Relaxed structures from a DFT study of Cu(CH3CH(CH3)NC(CH3)NC(CH3)CH3) adsorbed on Cu(111)

They can include metastable forms and reference structures, such as a clean host or a free molecule. Learned potentials proposed many of the starting structures, and made any amorphous part.

A slab (C8Cu101H16N2), relaxed in rev-vdW-DF2 with the first 50 atoms held:
127
Lattice="12.7551 0 0 -6.3776 11.0463 0 0 0 27.5" pbc="T T F"
Cu 1.275 0.736 6
Cu 3.826 0.736 6
Cu 6.378 0.736 6
Cu 8.929 0.736 6
Cu 11.48 0.736 6
Cu 0 2.946 6
Cu 2.551 2.946 6
Cu 5.102 2.946 6
Cu 7.653 2.946 6
Cu 10.204 2.946 6
Cu -1.276 5.155 6
Cu 1.275 5.155 6
Cu 3.826 5.155 6
Cu 6.378 5.155 6
Cu 8.929 5.155 6
Cu -2.551 7.364 6
Cu 0 7.364 6
Cu 2.551 7.364 6
Cu 5.102 7.364 6
Cu 7.653 7.364 6
Cu -3.827 9.573 6
Cu -1.276 9.573 6
Cu 1.275 9.573 6
Cu 3.826 9.573 6
Cu 6.378 9.573 6
Cu 0 0 8.083
Cu 2.551 0 8.083
Cu 5.102 0 8.083
Cu 7.653 0 8.083
Cu 10.204 0 8.083
Cu -1.276 2.209 8.083
Cu 1.276 2.209 8.083
Cu 3.826 2.209 8.083
Cu 6.378 2.209 8.083
Cu 8.929 2.209 8.083
Cu -2.551 4.418 8.083
Cu 0 4.418 8.083
Cu 2.551 4.418 8.083
Cu 5.102 4.418 8.083
Cu 7.653 4.418 8.083
Cu -3.827 6.628 8.083
Cu -1.276 6.628 8.083
Cu 1.275 6.628 8.083
Cu 3.826 6.628 8.083
Cu 6.378 6.628 8.083
Cu -5.102 8.837 8.083
Cu -2.551 8.837 8.083
Cu 0 8.837 8.083
Cu 2.551 8.837 8.083
Cu 5.102 8.837 8.083
Cu 0.001 1.475 10.139
Cu 10.2 1.476 10.141
Cu -1.279 3.688 10.14
Cu 1.269 3.683 10.149
Cu 3.826 3.684 10.146
Cu 2.549 5.894 10.148
Cu 3.825 8.1 10.15
Cu 2.546 1.472 10.153
Cu 5.098 1.474 10.154
Cu 7.65 1.476 10.155
Cu 6.373 3.685 10.152
Cu 8.93 3.683 10.155
Cu -2.552 5.891 10.162
Cu -0.008 5.891 10.158
Cu 5.102 5.893 10.151
Cu 7.651 5.894 10.154
Cu -3.829 8.103 10.156
Cu -1.279 8.103 10.154
Cu 1.272 8.102 10.152
Cu 6.376 8.101 10.152
Cu -5.105 10.314 10.158
Cu -2.554 10.311 10.155
Cu -0.004 10.312 10.153
Cu 2.548 10.313 10.154
Cu 5.1 10.314 10.153
Cu 1.263 0.746 12.234
Cu 3.817 0.741 12.222
Cu 6.37 0.74 12.219
Cu 8.924 0.744 12.215
Cu 11.477 0.731 12.208
Cu 5.094 2.95 12.221
Cu 0.001 2.958 12.215
Cu 2.55 2.95 12.198
Cu 7.641 2.953 12.214
Cu 10.192 2.96 12.222
Cu -1.282 5.151 12.243
Cu 1.273 5.162 12.204
Cu 3.822 5.159 12.21
Cu 6.369 5.16 12.222
Cu 8.918 5.162 12.221
Cu -2.556 7.368 12.221
Cu -0.007 7.367 12.22
Cu 2.544 7.369 12.216
Cu 5.095 7.366 12.218
Cu 7.647 7.368 12.221
Cu -3.834 9.58 12.224
Cu -1.283 9.578 12.22
Cu 1.268 9.578 12.219
Cu 3.819 9.571 12.207
Cu 6.374 9.572 12.215
Cu -1.263 2.212 14.142
H 2.37 4.657 14.71
H 2.315 2.011 14.824
H 8.932 1.233 14.857
H 4.442 10.482 14.867
C 2.058 4.678 15.772
C 2.088 2.13 15.901
H 1.423 5.555 15.941
C 8.951 1.219 15.96
N 11.326 1.83 16.038
C 4.381 10.489 15.968
C 1.338 3.413 16.107
H 1.522 1.248 16.229
H 8.197 0.494 16.301
H 8.666 2.222 16.313
H 3.646 9.729 16.272
H 3.06 2.168 16.416
H 2.986 4.762 16.359
H 5.368 10.202 16.362
C 10.335 0.822 16.471
N 0.127 3.48 16.524
C -0.675 2.433 16.908
H 10.297 0.797 17.573
C -0.691 2.175 18.396
H -0.54 1.107 18.608
H 11.104 2.473 18.843
H 0.103 2.754 18.879

A slab (C8Cu101H16N2), relaxed in rev-vdW-DF2 with the first 50 atoms held:
127
Lattice="12.7551 0 0 -6.3776 11.0463 0 0 0 27.5" pbc="T T F"
Cu 1.275 0.736 6
Cu 3.826 0.736 6
Cu 6.378 0.736 6
Cu 8.929 0.736 6
Cu 11.48 0.736 6
Cu 0 2.946 6
Cu 2.551 2.946 6
Cu 5.102 2.946 6
Cu 7.653 2.946 6
Cu 10.204 2.946 6
Cu -1.276 5.155 6
Cu 1.275 5.155 6
Cu 3.826 5.155 6
Cu 6.378 5.155 6
Cu 8.929 5.155 6
Cu -2.551 7.364 6
Cu 0 7.364 6
Cu 2.551 7.364 6
Cu 5.102 7.364 6
Cu 7.653 7.364 6
Cu -3.827 9.573 6
Cu -1.276 9.573 6
Cu 1.275 9.573 6
Cu 3.826 9.573 6
Cu 6.378 9.573 6
Cu 0 0 8.083
Cu 2.551 0 8.083
Cu 5.102 0 8.083
Cu 7.653 0 8.083
Cu 10.204 0 8.083
Cu -1.276 2.209 8.083
Cu 1.276 2.209 8.083
Cu 3.826 2.209 8.083
Cu 6.378 2.209 8.083
Cu 8.929 2.209 8.083
Cu -2.551 4.418 8.083
Cu 0 4.418 8.083
Cu 2.551 4.418 8.083
Cu 5.102 4.418 8.083
Cu 7.653 4.418 8.083
Cu -3.827 6.628 8.083
Cu -1.276 6.628 8.083
Cu 1.275 6.628 8.083
Cu 3.826 6.628 8.083
Cu 6.378 6.628 8.083
Cu -5.102 8.837 8.083
Cu -2.551 8.837 8.083
Cu 0 8.837 8.083
Cu 2.551 8.837 8.083
Cu 5.102 8.837 8.083
Cu 5.1 1.475 10.149
Cu 3.822 3.683 10.133
Cu 6.38 3.686 10.14
Cu -0.009 5.895 10.15
Cu 2.548 5.894 10.145
Cu 5.103 5.896 10.139
Cu -0.004 1.474 10.152
Cu 2.548 1.476 10.153
Cu 7.65 1.478 10.158
Cu 10.201 1.475 10.155
Cu -1.281 3.684 10.154
Cu 1.272 3.684 10.151
Cu 8.923 3.684 10.16
Cu -2.556 5.892 10.154
Cu 7.647 5.891 10.16
Cu -3.831 8.1 10.154
Cu -1.28 8.1 10.153
Cu 1.269 8.104 10.151
Cu 3.827 8.101 10.158
Cu 6.372 8.099 10.16
Cu -5.106 10.31 10.153
Cu -2.555 10.307 10.15
Cu -0.003 10.309 10.151
Cu 2.548 10.313 10.156
Cu 5.099 10.312 10.155
Cu 1.268 0.741 12.217
Cu 3.817 0.733 12.204
Cu 6.375 0.732 12.211
Cu 8.922 0.742 12.225
Cu 11.473 0.742 12.221
Cu -0.007 2.95 12.214
Cu 5.1 2.934 12.193
Cu 10.196 2.949 12.226
Cu 2.546 2.955 12.215
Cu 7.64 2.954 12.238
Cu -1.284 5.158 12.223
Cu 1.259 5.161 12.205
Cu 3.805 5.174 12.188
Cu 6.372 5.161 12.239
Cu 8.924 5.159 12.222
Cu -2.558 7.367 12.22
Cu -0.009 7.367 12.222
Cu 2.536 7.375 12.208
Cu 5.093 7.36 12.238
Cu 7.648 7.369 12.221
Cu -3.835 9.577 12.219
Cu -1.283 9.574 12.217
Cu 1.268 9.577 12.222
Cu 3.821 9.577 12.221
Cu 6.369 9.577 12.221
Cu 5.037 4.402 14.123
H 4.581 1.373 14.772
H 1.406 3.031 15.063
H 1.771 5.48 15.132
H 3.397 6.205 15.154
H 6.729 2.666 15.37
C 4.306 1.405 15.84
H -0.162 3.418 15.82
C 2.655 5.672 15.764
H 3.21 1.357 15.906
H 0.461 1.771 15.905
C 0.765 2.829 15.933
N 4.332 3.893 15.856
H 4.722 0.508 16.322
C 3.207 4.385 16.294
C 6.391 2.701 16.42
C 4.867 2.667 16.496
H 2.331 6.311 16.599
H 6.817 1.83 16.939
H 6.792 3.615 16.88
C 1.428 3.162 17.24
N 2.52 3.823 17.35
H 4.551 2.688 17.555
H 0.704 1.578 18.486
C 0.749 2.679 18.485
H -0.294 3.032 18.511
H 1.278 3.023 19.381

A slab (C8Cu101H16N2), relaxed in rev-vdW-DF2 with the first 50 atoms held:
127
Lattice="12.7551 0 0 -6.3776 11.0463 0 0 0 27.5" pbc="T T F"
Cu 1.275 0.736 6
Cu 3.826 0.736 6
Cu 6.378 0.736 6
Cu 8.929 0.736 6
Cu 11.48 0.736 6
Cu 0 2.946 6
Cu 2.551 2.946 6
Cu 5.102 2.946 6
Cu 7.653 2.946 6
Cu 10.204 2.946 6
Cu -1.276 5.155 6
Cu 1.275 5.155 6
Cu 3.826 5.155 6
Cu 6.378 5.155 6
Cu 8.929 5.155 6
Cu -2.551 7.364 6
Cu 0 7.364 6
Cu 2.551 7.364 6
Cu 5.102 7.364 6
Cu 7.653 7.364 6
Cu -3.827 9.573 6
Cu -1.276 9.573 6
Cu 1.275 9.573 6
Cu 3.826 9.573 6
Cu 6.378 9.573 6
Cu 0 0 8.083
Cu 2.551 0 8.083
Cu 5.102 0 8.083
Cu 7.653 0 8.083
Cu 10.204 0 8.083
Cu -1.276 2.209 8.083
Cu 1.276 2.209 8.083
Cu 3.826 2.209 8.083
Cu 6.378 2.209 8.083
Cu 8.929 2.209 8.083
Cu -2.551 4.418 8.083
Cu 0 4.418 8.083
Cu 2.551 4.418 8.083
Cu 5.102 4.418 8.083
Cu 7.653 4.418 8.083
Cu -3.827 6.628 8.083
Cu -1.276 6.628 8.083
Cu 1.275 6.628 8.083
Cu 3.826 6.628 8.083
Cu 6.378 6.628 8.083
Cu -5.102 8.837 8.083
Cu -2.551 8.837 8.083
Cu 0 8.837 8.083
Cu 2.551 8.837 8.083
Cu 5.102 8.837 8.083
Cu -0.006 1.473 10.148
Cu 2.55 1.475 10.149
Cu 10.199 1.478 10.139
Cu 1.275 3.685 10.146
Cu 2.55 5.891 10.148
Cu 2.546 10.314 10.14
Cu 5.103 10.312 10.138
Cu 5.098 1.476 10.153
Cu 7.654 1.473 10.157
Cu -1.284 3.682 10.155
Cu 3.826 3.683 10.152
Cu 6.375 3.684 10.155
Cu 8.926 3.682 10.161
Cu -2.556 5.895 10.153
Cu -0.003 5.893 10.151
Cu 5.1 5.892 10.151
Cu 7.65 5.895 10.156
Cu -3.83 8.103 10.155
Cu -1.279 8.103 10.154
Cu 1.273 8.105 10.154
Cu 3.824 8.105 10.152
Cu 6.374 8.106 10.158
Cu -5.107 10.31 10.156
Cu -2.556 10.312 10.155
Cu -0.004 10.314 10.156
Cu 1.273 0.744 12.208
Cu 3.818 0.742 12.222
Cu 6.366 0.743 12.218
Cu 8.916 0.75 12.227
Cu 11.48 0.751 12.212
Cu 10.195 2.943 12.237
Cu -0.001 2.955 12.197
Cu 2.545 2.951 12.215
Cu 5.094 2.951 12.223
Cu 7.642 2.953 12.222
Cu -1.284 5.16 12.213
Cu 1.269 5.161 12.213
Cu 3.819 5.158 12.218
Cu 6.37 5.16 12.221
Cu 8.923 5.16 12.22
Cu -2.559 7.37 12.22
Cu -0.007 7.369 12.218
Cu 2.543 7.362 12.207
Cu 5.097 7.363 12.21
Cu 7.645 7.372 12.224
Cu -3.837 9.579 12.225
Cu -1.283 9.578 12.22
Cu 1.271 9.582 12.217
Cu 3.822 9.568 12.203
Cu 6.365 9.585 12.236
Cu 3.847 11.043 14.14
H 0.126 3.494 14.691
H 0.928 0.972 14.823
H 1.788 9.246 14.846
H 4.166 8.195 14.896
C -0.191 3.416 15.749
C 0.675 1.02 15.9
H -1.084 4.034 15.898
C 1.795 9.248 15.949
C 4.102 8.198 15.996
N 3.819 10.635 16.038
C -0.455 1.987 16.094
H 0.431 0.005 16.239
H 0.646 3.812 16.347
H 3.675 7.235 16.313
H 1.333 8.309 16.289
H 1.177 10.092 16.291
H 1.582 1.381 16.41
H 5.125 8.276 16.394
N 11.132 1.658 16.51
C 3.225 9.355 16.477
C 10.718 0.408 16.902
H 3.184 9.33 17.579
C 10.799 0.161 18.39
H 4.92 10.25 18.6
H 9.797 0.124 18.844
H 11.36 0.971 18.868

A slab (C8Cu101H16N2), relaxed in rev-vdW-DF2 with the first 50 atoms held:
127
Lattice="12.7551 0 0 -6.3776 11.0463 0 0 0 27.5" pbc="T T F"
Cu 1.275 0.736 6
Cu 3.826 0.736 6
Cu 6.378 0.736 6
Cu 8.929 0.736 6
Cu 11.48 0.736 6
Cu 0 2.946 6
Cu 2.551 2.946 6
Cu 5.102 2.946 6
Cu 7.653 2.946 6
Cu 10.204 2.946 6
Cu -1.276 5.155 6
Cu 1.275 5.155 6
Cu 3.826 5.155 6
Cu 6.378 5.155 6
Cu 8.929 5.155 6
Cu -2.551 7.364 6
Cu 0 7.364 6
Cu 2.551 7.364 6
Cu 5.102 7.364 6
Cu 7.653 7.364 6
Cu -3.827 9.573 6
Cu -1.276 9.573 6
Cu 1.275 9.573 6
Cu 3.826 9.573 6
Cu 6.378 9.573 6
Cu 0 0 8.083
Cu 2.551 0 8.083
Cu 5.102 0 8.083
Cu 7.653 0 8.083
Cu 10.204 0 8.083
Cu -1.276 2.209 8.083
Cu 1.276 2.209 8.083
Cu 3.826 2.209 8.083
Cu 6.378 2.209 8.083
Cu 8.929 2.209 8.083
Cu -2.551 4.418 8.083
Cu 0 4.418 8.083
Cu 2.551 4.418 8.083
Cu 5.102 4.418 8.083
Cu 7.653 4.418 8.083
Cu -3.827 6.628 8.083
Cu -1.276 6.628 8.083
Cu 1.275 6.628 8.083
Cu 3.826 6.628 8.083
Cu 6.378 6.628 8.083
Cu -5.102 8.837 8.083
Cu -2.551 8.837 8.083
Cu 0 8.837 8.083
Cu 2.551 8.837 8.083
Cu 5.102 8.837 8.083
Cu 10.2 1.468 10.148
Cu -1.279 3.681 10.129
Cu 8.926 3.68 10.149
Cu -2.557 5.892 10.147
Cu -0.003 5.892 10.145
Cu -1.279 8.103 10.148
Cu 1.276 8.104 10.148
Cu -0.004 1.471 10.152
Cu 2.547 1.472 10.154
Cu 5.098 1.474 10.156
Cu 7.65 1.474 10.155
Cu 1.269 3.679 10.152
Cu 3.824 3.683 10.152
Cu 6.372 3.684 10.153
Cu 2.548 5.891 10.153
Cu 5.1 5.893 10.154
Cu 7.651 5.891 10.157
Cu -3.834 8.104 10.151
Cu 3.825 8.102 10.155
Cu 6.373 8.102 10.154
Cu -5.106 10.31 10.154
Cu -2.555 10.312 10.154
Cu -0.003 10.311 10.153
Cu 2.549 10.309 10.152
Cu 5.099 10.316 10.164
Cu 1.271 0.737 12.22
Cu 3.82 0.738 12.224
Cu 6.368 0.737 12.221
Cu 8.915 0.733 12.216
Cu 11.472 0.744 12.248
Cu -0.008 2.938 12.219
Cu 2.545 2.946 12.213
Cu 5.093 2.948 12.223
Cu 7.641 2.946 12.214
Cu 10.187 2.933 12.207
Cu -1.283 5.17 12.196
Cu 1.269 5.157 12.213
Cu 3.819 5.158 12.219
Cu 6.371 5.157 12.222
Cu 8.923 5.152 12.222
Cu -2.559 7.374 12.205
Cu -0.006 7.372 12.201
Cu 2.543 7.366 12.22
Cu 5.095 7.366 12.221
Cu 7.646 7.367 12.217
Cu -3.833 9.576 12.223
Cu -1.283 9.578 12.217
Cu 1.268 9.574 12.219
Cu 3.818 9.576 12.222
Cu 6.37 9.577 12.221
Cu -1.318 3.685 14.126
H 9.2 5.722 14.792
H -0.396 7.366 15.041
H 1.437 5.666 15.114
H 1.097 3.918 15.183
H 9.066 3.223 15.412
C 1.093 4.846 15.77
H 0.815 8.459 15.764
N -1.325 4.507 15.876
C -3.36 5.94 15.856
H -2.777 6.871 15.904
C -0.192 8.027 15.895
H -0.896 8.873 15.857
C -0.273 5.145 16.305
H 8.425 6.113 16.347
C 9.285 3.494 16.459
C -2.635 4.769 16.519
H 1.811 4.764 16.599
H 9.812 2.652 16.929
H 8.326 3.642 16.976
C -0.277 7.316 17.218
N -0.334 6.042 17.351
H -2.433 5.028 17.575
C -0.299 8.173 18.447
H -1.2 8.807 18.444
H 0.563 8.858 18.449
H -0.287 7.559 19.354
